Relaxed point defects in SiPN3 (Cc)

Each is one defect in a periodic cell, named by the atoms that it adds and removes. Nearby atoms may have rearranged, and its site needn't be the most stable one. Unless it was free, the lattice is the bulk crystal's, which may come from another functional.

Si in place of one N atom (N47P16Si17, charge -1), loosely relaxed in r2SCAN:
80
Lattice="0 10.521 0 9.1201 5.2605 0.0422 -0.0435 5.2605 -9.3538" pbc="T T T"
N 2.584 7.264 -8.773
N 7.105 9.889 -8.776
N 2.813 12.504 -8.757
N 7.13 15.146 -8.75
N 1.978 15.053 -8.682
Si 9.057 17.858 -8.666
N 1.921 9.79 -8.649
N 6.505 12.429 -8.649
N 6.182 17.639 -8.611
N 4.443 9.208 -8.263
N 9.048 11.695 -8.285
N 4.529 14.462 -8.25
Si 1.5 6.084 -8
P 3.009 8.732 -8.025
Si 5.988 8.726 -7.973
P 7.58 11.332 -8.026
Si 1.565 11.391 -7.979
P 3.089 13.988 -8.036
Si 6.074 13.999 -7.962
P 7.49 16.693 -8.046
N 2.541 8.477 -6.43
N 7.127 11.108 -6.427
N 2.587 13.747 -6.439
N 7.048 16.349 -6.397
N 1.96 5.944 -6.333
N 6.508 8.581 -6.313
N 2.044 11.183 -6.3
N 6.559 13.821 -6.307
N 4.471 6.684 -5.921
N 9.055 9.32 -5.891
N 4.522 11.952 -5.929
N 9.055 14.607 -5.937
Si 1.508 4.393 -5.653
P 3.012 7.044 -5.689
P 7.585 9.662 -5.677
P 3.058 12.304 -5.679
P 7.584 14.952 -5.682
Si 6.043 7.029 -5.629
Si 1.502 9.673 -5.644
Si 6.086 12.293 -5.629
N 2.549 7.289 -4.095
N 7.12 9.913 -4.082
N 2.579 12.549 -4.085
N 7.142 15.169 -4.07
N 1.987 4.566 -3.993
N 6.529 7.192 -3.97
N 1.965 9.819 -3.974
N 6.551 12.452 -3.97
N 4.496 9.102 -3.614
N 4.511 14.368 -3.596
N 9.059 17.019 -3.616
N 9.061 11.72 -3.54
P 3.035 8.73 -3.354
Si 1.513 6.103 -3.294
Si 6.062 8.737 -3.288
Si 1.494 11.375 -3.311
P 7.592 11.351 -3.321
P 3.046 13.999 -3.346
Si 6.076 13.994 -3.288
P 7.602 16.626 -3.348
N 2.56 3.256 -1.752
N 7.136 5.87 -1.754
N 2.593 8.495 -1.751
N 7.078 11.11 -1.75
N 2.053 5.955 -1.653
N 6.561 8.591 -1.632
N 1.973 11.233 -1.648
N 6.563 13.834 -1.626
N 4.565 6.695 -1.396
N 4.474 11.974 -1.41
N 9.083 14.714 -1.39
N 9.071 9.341 -1.304
Si 1.5 4.447 -0.957
P 3.124 7.048 -1.029
Si 6.101 7.049 -0.97
Si 1.524 9.677 -0.99
P 7.613 9.698 -0.989
P 3.036 12.328 -1.041
Si 6.016 12.293 -0.962
P 7.616 14.953 -1.028

Si in place of one N atom (N47P16Si17, charge -3), loosely relaxed in r2SCAN:
80
Lattice="0 10.521 0 9.1201 5.2605 0.0422 -0.0435 5.2605 -9.3538" pbc="T T T"
Si -0.015 12.651 -8.981
N 2.577 7.23 -8.752
N 7.133 15.232 -8.761
N 7.074 9.892 -8.738
N 2.834 12.454 -8.717
N 6.555 12.488 -8.684
N 1.862 9.758 -8.632
N 2.029 15.038 -8.642
N 6.144 17.694 -8.621
N 9.069 11.652 -8.286
N 4.381 9.235 -8.236
N 4.538 14.445 -8.211
P 7.577 11.325 -8.093
P 7.502 16.802 -8.106
Si 1.509 6.037 -7.99
P 2.962 8.71 -8.024
Si 5.939 8.797 -7.974
Si 1.504 11.393 -7.962
P 3.103 13.951 -8.011
Si 6.105 14.031 -7.991
N 2.51 8.44 -6.422
N 7.15 11.174 -6.446
N 2.579 13.702 -6.408
N 7.118 16.449 -6.449
N 1.979 5.905 -6.312
N 6.469 8.653 -6.325
N 2.094 11.141 -6.293
N 6.565 13.898 -6.329
N 4.496 6.694 -5.934
N 9.033 9.333 -5.895
N 4.558 11.981 -5.894
N 9.049 14.63 -5.93
P 3.026 7.017 -5.684
P 7.566 9.725 -5.7
P 7.586 15.032 -5.689
Si 1.496 4.356 -5.641
Si 6.069 7.092 -5.648
Si 1.499 9.66 -5.622
P 3.077 12.264 -5.642
Si 6.125 12.364 -5.642
N 2.587 7.239 -4.083
N 7.098 9.998 -4.104
N 7.102 15.27 -4.107
N 1.96 4.508 -3.973
N 6.586 7.306 -4.038
N 1.945 9.76 -3.954
N 2.597 12.479 -4.046
N 6.61 12.554 -3.993
N 4.484 9.115 -3.655
N 9.084 17.018 -3.728
N 4.486 14.346 -3.576
N 9.091 11.723 -3.516
Si 1.538 6.065 -3.276
P 3.044 8.701 -3.339
Si 6.061 8.791 -3.312
Si 1.447 11.304 -3.258
P 7.597 11.423 -3.334
P 3.033 13.939 -3.322
Si 6.094 14.103 -3.273
P 7.614 16.716 -3.295
N 7.21 6.084 -1.814
N 7.072 11.187 -1.769
N 2.511 3.187 -1.734
N 2.621 8.444 -1.748
N 2.108 5.893 -1.647
N 6.479 8.716 -1.63
N 1.922 11.13 -1.596
N 6.472 13.849 -1.627
N 9.03 14.766 -1.537
N 4.599 6.696 -1.363
N 4.416 11.888 -1.397
N 9.038 9.384 -1.319
P 3.159 7.016 -1.004
Si 6.17 7.07 -1.032
P 7.578 9.764 -1.015
P 2.972 12.236 -1.029
Si 5.935 12.318 -0.988
Si 1.481 4.416 -0.948
Si 1.426 9.468 -0.908
P 7.849 14.18 -0.696

Si in place of one N atom (N47P16Si17, charge +2, atomic moments summing to 0.5 μB), loosely relaxed in r2SCAN:
80
Lattice="0 10.521 0 9.1201 5.2605 0.0422 -0.0435 5.2605 -9.3538" pbc="T T T"
N 2.524 7.302 -8.79
N 7.057 9.881 -8.767
N 2.797 12.543 -8.805
N 6.527 12.44 -8.653
N 1.997 15.049 -8.677
N 7.193 15.229 -8.737
N 6.253 17.691 -8.677
N 1.858 9.884 -8.646
N 4.368 9.222 -8.281
N 9.044 11.646 -8.341
N 4.585 14.486 -8.265
P 7.584 11.321 -8.055
P 3.147 14.025 -8.062
Si 1.488 6.089 -8.025
P 2.932 8.752 -8.031
Si 5.904 8.763 -8.007
Si 6.124 14.002 -7.968
P 7.364 16.722 -7.956
Si 1.722 11.476 -7.932
Si 9.071 18.281 -7.598
N 2.61 13.721 -6.468
N 2.478 8.466 -6.45
N 7.209 11.074 -6.419
N 6.967 16.358 -6.381
N 1.871 5.926 -6.333
N 6.466 8.535 -6.347
N 2.119 11.179 -6.289
N 6.607 13.807 -6.319
N 9.039 9 -6.126
N 4.401 6.663 -5.99
N 4.58 11.944 -5.976
N 9.057 14.72 -5.994
Si 1.529 4.351 -5.681
P 2.949 7.036 -5.704
P 7.529 9.603 -5.714
P 3.136 12.295 -5.657
P 7.587 14.95 -5.672
Si 5.935 7.011 -5.579
Si 1.501 9.682 -5.64
Si 6.136 12.283 -5.638
N 2.56 7.287 -4.105
N 7.202 9.863 -4.11
N 2.611 12.537 -4.088
N 7.157 15.152 -4.072
N 1.934 4.538 -4.013
N 6.508 7.167 -3.955
N 1.962 9.813 -3.978
N 6.541 12.433 -3.973
N 4.525 9.111 -3.67
N 9.065 17.017 -3.674
N 9.073 11.732 -3.624
N 4.494 14.389 -3.648
P 3.063 8.742 -3.379
P 7.618 11.363 -3.353
P 3.044 13.996 -3.361
P 7.62 16.61 -3.356
Si 1.512 6.114 -3.318
Si 6.073 8.724 -3.283
Si 1.496 11.374 -3.329
Si 6.053 13.999 -3.312
N 2.568 3.262 -1.761
N 2.643 8.515 -1.772
N 7.125 11.142 -1.758
N 7.223 5.851 -1.74
N 2.017 5.994 -1.654
N 6.574 8.605 -1.62
N 1.902 11.229 -1.647
N 6.509 13.843 -1.646
N 4.594 6.665 -1.415
N 4.435 11.912 -1.391
N 9.086 9.386 -1.298
N 9.072 14.443 -1.17
P 3.157 7.059 -1.08
P 2.999 12.318 -1.051
Si 1.523 4.457 -0.984
Si 6.134 7.032 -0.982
Si 1.524 9.648 -0.994
P 7.628 9.72 -1.01
Si 5.979 12.288 -1.023
P 7.607 14.897 -1.012

Si in place of one N atom (N47P16Si17, charge +4, atomic moments summing to 0.5 μB), loosely relaxed in r2SCAN:
80
Lattice="0 10.521 0 9.1201 5.2605 0.0422 -0.0435 5.2605 -9.3538" pbc="T T T"
N 2.492 7.324 -8.806
N 2.407 12.531 -8.786
N 7.148 15.157 -8.765
N 1.905 9.829 -8.675
N 7.084 9.859 -8.699
N 6.57 12.487 -8.668
N 6.704 17.711 -8.664
N 1.883 15.041 -8.623
N 4.469 9.045 -8.366
N 4.448 14.305 -8.357
Si -0.012 14.609 -8.286
N 9.028 11.234 -8.223
Si 1.56 6.183 -7.96
P 3.002 8.754 -8.034
Si 1.376 11.325 -7.977
P 7.459 11.367 -7.977
P 3.02 13.918 -8.014
Si 6.027 14.029 -7.97
P 7.714 16.554 -8.002
Si 5.987 8.643 -7.943
N 2.59 8.51 -6.44
N 7.067 11.143 -6.403
N 2.531 13.743 -6.44
N 7.217 16.374 -6.413
N 1.985 5.983 -6.321
N 6.529 8.563 -6.302
N 1.836 11.224 -6.32
N 6.462 13.854 -6.305
N 9.048 9.371 -6.215
N 4.534 6.662 -6.046
N 4.425 11.892 -6.033
N 9.043 14.456 -6.01
Si 1.518 4.435 -5.657
P 3.095 7.059 -5.702
P 7.547 9.686 -5.698
P 2.98 12.28 -5.708
P 7.603 14.882 -5.681
Si 6.085 6.992 -5.632
Si 1.46 9.623 -5.646
Si 5.959 12.306 -5.618
N 2.643 7.263 -4.107
N 7.239 9.863 -4.1
N 2.578 12.53 -4.112
N 7.168 15.128 -4.08
N 1.921 4.536 -4
N 6.524 7.144 -3.966
N 1.961 9.791 -3.991
N 6.487 12.403 -3.973
N 9.075 11.788 -3.658
N 4.498 14.377 -3.659
N 4.539 9.137 -3.648
N 9.07 16.969 -3.58
P 3.087 8.727 -3.394
P 7.631 11.364 -3.371
P 3.045 13.982 -3.386
P 7.612 16.589 -3.36
Si 1.509 6.122 -3.344
Si 6.088 8.717 -3.316
Si 1.523 11.363 -3.339
Si 6.049 13.976 -3.325
N 2.618 3.226 -1.78
N 2.603 8.466 -1.785
N 7.191 11.092 -1.768
N 7.161 5.831 -1.73
N 1.955 5.944 -1.672
N 2.009 11.211 -1.667
N 6.584 13.799 -1.664
N 6.545 8.568 -1.648
N 9.089 9.244 -1.252
N 4.499 6.629 -1.181
N 4.547 11.908 -1.173
Si 1.528 4.379 -1.013
P 3.027 7.003 -1.024
Si 6.067 7.04 -0.975
P 7.633 9.638 -1.029
Si 1.617 9.667 -1.048
Si 6.137 12.237 -0.956
P 3.084 12.317 -1.035
P 7.529 14.92 -1.01
N 9.079 14.546 -0.794

Si in place of one N atom (N47P16Si17, charge +6, atomic moments summing to 0.5 μB), loosely relaxed in r2SCAN:
80
Lattice="0 10.521 0 9.1201 5.2605 0.0422 -0.0435 5.2605 -9.3538" pbc="T T T"
N 2.669 7.324 -8.781
N 2.541 12.558 -8.826
N 7.145 15.132 -8.818
N 2.003 9.818 -8.71
N 7.308 9.917 -8.7
N 6.628 12.436 -8.68
N 1.978 15.142 -8.616
N 6.534 17.665 -8.642
N 9.07 16.973 -8.398
N 4.599 9.192 -8.322
N 4.492 14.298 -8.294
P 3.142 8.795 -8.078
Si 1.495 11.359 -8.073
P 3.019 13.974 -8.057
P 7.641 16.566 -8.1
Si 6.131 8.717 -8.005
P 7.604 11.36 -7.973
Si 6.06 13.996 -8.023
Si 1.758 6.161 -7.858
N 0.052 6.574 -7.569
N 2.58 13.652 -6.479
N 2.72 8.572 -6.403
N 1.828 11.182 -6.359
N 7.289 16.292 -6.437
N 6.574 8.552 -6.326
N 7.25 11.225 -6.273
N 6.503 13.782 -6.32
N 4.577 6.651 -5.981
N 4.435 11.688 -5.873
N 9.085 9.293 -5.836
P 2.999 12.197 -5.771
Si 8.88 12.317 -5.816
N 9.039 14.133 -5.805
Si 6.195 6.942 -5.688
Si 1.525 9.637 -5.646
P 7.599 9.569 -5.62
Si 5.91 12.301 -5.566
P 7.535 14.859 -5.646
P 3.661 7.681 -5.315
Si 1.408 14.138 -5.28
N 2.333 12.723 -4.254
N 2.461 7.393 -4.158
N 7.063 9.87 -4.073
N 9.028 11.713 -4.08
N 7.178 15.145 -4.07
N 2.031 4.602 -4.026
N 6.547 7.139 -4.012
N 4.38 8.741 -4.015
N 1.974 9.932 -3.98
N 6.538 12.461 -3.966
N 4.571 14.308 -3.725
N 9.042 17.052 -3.664
Si 1.525 6.119 -3.445
P 7.531 11.317 -3.395
Si 6.015 8.636 -3.35
P 2.893 8.777 -3.312
Si 1.451 11.453 -3.277
P 3.125 14.082 -3.342
P 7.614 16.619 -3.336
Si 6.103 14.01 -3.235
N 2.685 3.296 -1.776
N 7.285 11.145 -1.79
N 7.175 5.867 -1.744
N 1.89 6.028 -1.744
N 2.683 8.598 -1.73
N 6.451 8.596 -1.679
N 2.006 11.31 -1.644
N 6.605 13.865 -1.59
N 0.039 9.357 -1.351
N 4.586 11.913 -1.381
N 4.493 6.62 -1.326
N 9.095 9.205 -1.349
P 3.044 7.044 -1.058
P 7.644 9.622 -1.073
Si 1.519 4.418 -1.025
Si 6.054 7.002 -0.986
Si 6.133 12.293 -0.966
P 3.15 12.35 -1.048
P 7.701 14.958 -1.014
Si 1.571 9.764 -0.942

Si in place of one N atom (N47P16Si17, charge -2, atomic moments summing to 0.5 μB), loosely relaxed in r2SCAN:
80
Lattice="0 10.521 0 9.1201 5.2605 0.0422 -0.0435 5.2605 -9.3538" pbc="T T T"
N 2.556 7.284 -8.775
N 2.795 12.517 -8.756
N 1.9 9.819 -8.655
N 7.125 9.819 -8.712
N 6.5 12.409 -8.674
N 2.006 15.074 -8.682
N 7.115 15.152 -8.748
Si 8.985 17.838 -8.712
N 6.116 17.634 -8.608
N 4.41 9.235 -8.251
N 9.038 11.673 -8.294
N 4.537 14.459 -8.231
P 7.564 11.287 -8.076
P 7.39 16.685 -8.054
Si 1.482 6.087 -8.005
Si 5.948 8.749 -7.955
P 2.977 8.751 -8.032
Si 1.552 11.43 -7.999
P 3.094 13.999 -8.034
Si 6.079 13.956 -7.979
N 2.516 8.492 -6.439
N 7.129 11.121 -6.435
N 2.58 13.758 -6.439
N 7.04 16.371 -6.424
N 1.947 5.954 -6.333
N 6.482 8.596 -6.309
N 2.054 11.208 -6.32
N 6.572 13.832 -6.321
N 9.052 14.64 -5.96
N 4.46 6.7 -5.941
N 9.046 9.322 -5.885
N 4.534 11.984 -5.922
P 3 7.059 -5.699
P 7.571 9.681 -5.686
P 3.067 12.319 -5.672
P 7.579 14.972 -5.676
Si 1.499 4.4 -5.649
Si 6.033 7.053 -5.622
Si 1.492 9.706 -5.647
Si 6.107 12.314 -5.625
N 2.549 7.303 -4.102
N 7.115 9.938 -4.089
N 2.592 12.562 -4.081
N 7.151 15.2 -4.085
N 2.01 4.579 -3.994
N 6.547 7.235 -4.013
N 1.971 9.835 -3.982
N 6.569 12.488 -3.968
N 4.503 9.122 -3.667
N 9.062 17.029 -3.717
N 9.064 11.717 -3.526
N 4.543 14.368 -3.534
P 3.051 8.751 -3.371
Si 1.522 6.117 -3.296
Si 6.064 8.741 -3.302
Si 1.461 11.391 -3.32
P 7.584 11.37 -3.324
P 3.071 14.009 -3.335
P 7.607 16.664 -3.283
Si 6.141 14.055 -3.232
N 7.195 5.984 -1.802
N 2.651 8.518 -1.761
N 7.067 11.116 -1.75
N 2.545 3.271 -1.748
N 2.048 5.977 -1.653
N 1.938 11.25 -1.652
N 6.501 8.64 -1.626
N 6.6 13.76 -1.594
N 0.014 9.434 -1.476
N 4.577 6.686 -1.385
N 4.423 11.936 -1.413
N 9.05 9.361 -1.296
Si 1.483 4.467 -0.964
Si 6.161 7 -1.035
P 3.15 7.06 -1.036
Si 1.554 9.672 -0.995
P 7.58 9.699 -1.006
P 2.995 12.334 -1.045
Si 5.957 12.267 -0.98
P 7.938 14.135 -0.627

Si in place of one N atom (N47P16Si17, charge -4, atomic moments summing to 0.5 μB), loosely relaxed in r2SCAN:
80
Lattice="0 10.521 0 9.1201 5.2605 0.0422 -0.0435 5.2605 -9.3538" pbc="T T T"
Si 0.028 12.783 -9.111
N 7.153 15.2 -8.787
N 2.569 7.251 -8.75
N 7.078 9.891 -8.748
N 2.838 12.48 -8.723
N 6.541 12.482 -8.679
N 1.868 9.776 -8.64
N 2.055 15.066 -8.634
N 6.229 17.673 -8.606
N 9.061 11.651 -8.277
N 4.404 9.215 -8.233
N 4.551 14.451 -8.197
P 7.567 11.321 -8.095
P 7.769 16.767 -8.065
Si 1.512 6.05 -7.997
P 2.969 8.733 -8.026
Si 5.968 8.748 -7.991
Si 1.373 11.405 -7.963
P 3.112 13.963 -8.016
Si 6.124 14.049 -7.994
N 2.514 8.466 -6.42
N 7.131 11.164 -6.449
N 2.582 13.716 -6.404
N 7.139 16.432 -6.401
N 1.972 5.927 -6.311
N 6.485 8.638 -6.327
N 2.027 11.164 -6.294
N 6.554 13.888 -6.321
N 4.49 6.707 -5.94
N 9.038 9.348 -5.899
N 4.525 11.962 -5.884
N 9.036 14.567 -5.867
P 3.024 7.036 -5.688
Si 6.078 7.068 -5.662
P 7.564 9.717 -5.704
P 7.578 15.018 -5.662
Si 1.503 4.373 -5.646
Si 1.482 9.667 -5.616
P 3.041 12.266 -5.646
Si 6.097 12.352 -5.647
N 2.581 7.254 -4.086
N 7.103 9.981 -4.106
N 7.089 15.246 -4.078
N 1.967 4.52 -3.976
N 6.559 7.286 -4.035
N 1.949 9.776 -3.952
N 2.568 12.483 -4.044
N 6.592 12.529 -3.995
N 4.484 9.124 -3.662
N 9.061 17.033 -3.719
N 4.483 14.328 -3.572
N 9.085 11.72 -3.52
Si 1.537 6.075 -3.278
P 3.043 8.716 -3.336
Si 6.056 8.776 -3.32
P 7.591 11.408 -3.332
P 3.024 13.933 -3.322
Si 6.085 14.072 -3.262
P 7.593 16.703 -3.288
Si 1.416 11.295 -3.226
N 7.178 6.069 -1.807
N 2.628 8.455 -1.754
N 7.078 11.171 -1.769
N 2.519 3.193 -1.734
N 9.027 14.838 -1.66
N 2.1 5.907 -1.648
N 6.484 8.699 -1.646
N 1.922 11.132 -1.579
N 6.486 13.823 -1.621
N 4.589 6.69 -1.368
N 4.43 11.898 -1.365
N 9.047 9.381 -1.339
Si 1.485 4.422 -0.952
P 3.154 7.031 -0.994
Si 6.153 7.07 -1.025
P 7.582 9.744 -1.013
P 2.976 12.232 -1.024
Si 1.37 9.385 -0.875
Si 5.961 12.293 -0.934
P 7.869 14.254 -0.763

P in place of one Si atom (N120P41Si39, charge +1), relaxed in r2SCAN:
200
Lattice="-0.0435 -10.521 -9.3538 -9.1635 5.2605 -9.396 13.6584 -2.6302 -4.6135" pbc="T T T"
N 4.5 -6.752 -22.278
P 2.977 -7.077 -22.05
N 2.532 -7.281 -20.462
N -0.122 -6.485 -20.022
P -1.583 -6.111 -19.754
Si 5.981 -8.766 -19.664
Si 1.434 -6.108 -19.68
N -2.033 -5.874 -18.152
N 2.516 -8.506 -18.127
N 2.521 -3.242 -18.125
N 6.475 -8.586 -18.017
N 1.908 -5.968 -18.017
N -7.219 -5.916 -18.044
N -2.646 -3.34 -18.042
N -4.674 -6.658 -17.693
N 4.44 -6.685 -17.667
N -0.112 -4.047 -17.675
P 7.55 -9.681 -17.376
P 2.981 -7.055 -17.388
Si -3.106 -7.042 -17.367
P -7.662 -4.442 -17.385
P -1.57 -4.424 -17.413
P 2.98 -1.791 -17.387
Si 5.999 -7.045 -17.324
Si 1.448 -4.415 -17.339
N 7.096 -9.917 -15.776
N 2.534 -7.289 -15.787
N -2.028 -4.66 -15.813
N 7.086 -4.655 -15.774
N -7.201 -4.568 -15.794
N -6.6 -2.019 -15.821
N 2.526 -2.027 -15.786
N -2.638 -7.195 -15.701
N 6.478 -7.194 -15.664
N 1.921 -4.566 -15.675
N -2.656 -1.936 -15.703
N -4.672 -3.863 -15.369
N 4.458 -9.113 -15.313
N -0.103 -6.485 -15.336
N 4.455 -3.846 -15.312
N -0.115 -1.227 -15.337
P 2.998 -8.74 -15.052
P -1.561 -6.109 -15.072
P -6.115 -3.455 -15.099
P -1.574 -0.848 -15.075
Si 10.595 -11.374 -14.961
Si 6.022 -8.748 -14.987
Si 1.458 -6.118 -15.001
P 7.553 -6.104 -15.034
Si -3.103 -3.492 -15.03
P 2.994 -3.476 -15.048
Si 6.016 -3.479 -14.984
Si 1.446 -0.862 -15.002
Si -7.679 -0.841 -15.037
N -2.016 -5.875 -13.472
N -6.599 -3.243 -13.514
N -2.025 -0.611 -13.474
N 7.096 -11.131 -13.434
N -2.636 -8.6 -13.361
N 2.542 -8.507 -13.448
N 7.092 -5.866 -13.435
N -2.633 -3.338 -13.366
N 2.541 -3.244 -13.447
N -7.196 -0.699 -13.378
N -2.633 1.926 -13.363
N 2.56 2.018 -13.441
N 11.144 -11.212 -13.307
N 6.505 -8.593 -13.324
N 1.929 -5.973 -13.332
N 6.494 -3.323 -13.321
N 1.922 -0.708 -13.337
N -0.102 -9.309 -13.005
N 9.04 -9.344 -12.962
N -4.651 -6.677 -13.026
N 4.462 -6.689 -12.966
N -0.094 -4.049 -12.998
N 9.022 -4.045 -12.955
N -4.662 -1.429 -13.032
N 4.457 -1.412 -12.97
N -0.096 1.216 -13
P -6.121 -1.79 -12.759
Si 1.459 -9.675 -12.682
P 7.573 -9.688 -12.697
P 3.004 -7.06 -12.706
Si -3.091 -7.044 -12.69
P -1.553 -4.424 -12.738
Si 1.467 -4.417 -12.664
P 7.563 -4.419 -12.691
Si -3.098 -1.786 -12.692
P 2.999 -1.795 -12.709
P -1.557 0.839 -12.738
Si 1.461 0.841 -12.663
Si -7.658 0.855 -12.704
Si 10.606 -9.672 -12.623
Si 6.029 -7.044 -12.649
Si 6.019 -1.777 -12.645
N 7.113 -9.92 -11.096
N 2.545 -7.302 -11.093
N 11.667 -7.284 -11.069
N -2.008 -4.655 -11.136
N 7.104 -4.659 -11.093
N 2.544 -2.03 -11.109
N -2.012 0.603 -11.137
N 7.11 0.608 -11.09
N -6.568 3.245 -11.147
N 1.922 -9.828 -11.008
N 11.062 -9.821 -10.957
N -2.617 -7.193 -11.024
N 6.492 -7.2 -10.981
N 1.94 -4.569 -10.997
N -2.626 -1.933 -11.027
N 6.499 -1.929 -10.983
N -7.182 0.708 -11.039
N 1.935 0.697 -10.998
N -2.617 3.326 -11.026
N -0.087 -6.493 -10.652
N -4.647 -3.851 -10.682
N -0.091 -1.221 -10.661
N -4.648 1.415 -10.662
N 4.463 -9.133 -10.589
N 9.027 -6.486 -10.61
N 4.473 -3.851 -10.638
N 4.468 1.406 -10.648
P 3.001 -8.759 -10.38
P -1.545 -6.101 -10.398
P 7.567 -6.109 -10.354
Si -3.085 -3.484 -10.351
P 3.014 -3.478 -10.372
P 7.577 -0.853 -10.35
P -1.551 -0.846 -10.398
P -6.106 1.793 -10.415
Si -3.08 1.775 -10.35
P 3.009 1.775 -10.366
Si -7.655 4.404 -10.389
Si 6.038 -8.753 -10.307
P 12.132 -8.73 -10.33
Si 1.471 -6.115 -10.327
Si 10.589 -6.116 -10.283
Si 6.034 -3.484 -10.309
Si 1.469 -0.86 -10.324
N -1.997 -5.865 -8.797
N 7.102 -5.872 -8.755
N 2.563 -3.247 -8.77
N -2.003 -0.611 -8.797
N 7.123 -0.609 -8.755
N -6.577 2.054 -8.815
N 2.502 -8.552 -8.737
N 1.938 -5.978 -8.656
N -2.612 -3.333 -8.686
N 1.944 -0.71 -8.66
N -2.613 1.925 -8.684
N 11.065 -5.967 -8.618
N 6.506 -3.334 -8.644
N 4.465 -6.74 -8.318
N 13.603 -6.671 -8.255
N 9.038 -4.054 -8.28
N -0.076 -4.043 -8.318
N 4.485 -1.414 -8.296
N -0.077 1.213 -8.321
P -1.537 -4.416 -8.057
P -1.536 0.836 -8.058
P -6.075 3.47 -8.06
P 3.005 -7.052 -8.018
Si 6.042 -7.056 -7.974
Si 1.483 -4.411 -7.986
P 7.578 -4.424 -8.016
Si -3.076 -1.782 -8.01
P 3.026 -1.793 -8.035
Si 6.047 -1.783 -7.969
Si 1.482 0.842 -7.987
Si 10.6 -4.417 -7.948
N -1.99 0.601 -6.458
N 7.128 -4.659 -6.415
N 2.571 -2.027 -6.434
N 11.704 -2.031 -6.392
N 1.959 -4.561 -6.322
N 11.073 -4.565 -6.278
N -2.603 -1.935 -6.345
N 6.534 -1.934 -6.308
N 1.962 0.695 -6.324
N -0.068 -6.484 -5.988
N 4.496 -3.848 -5.961
N -0.067 -1.223 -5.982
N -4.623 1.415 -6.011
N 9.072 -1.221 -5.907
P 3.037 -3.473 -5.695
P 12.149 -3.485 -5.66
Si 1.495 -0.858 -5.653
P -1.527 -0.849 -5.72
P 7.606 -0.847 -5.676
Si -3.059 1.774 -5.675
Si 6.06 -3.484 -5.633
N 2.585 -3.239 -4.092
N -1.98 -0.617 -4.117
N 1.969 -0.707 -3.987
N 4.507 -1.409 -3.619
P 3.05 -1.788 -3.361
P -1.516 0.833 -3.387
Si 6.07 -1.782 -3.295
N -0.048 -1.239 -1.284
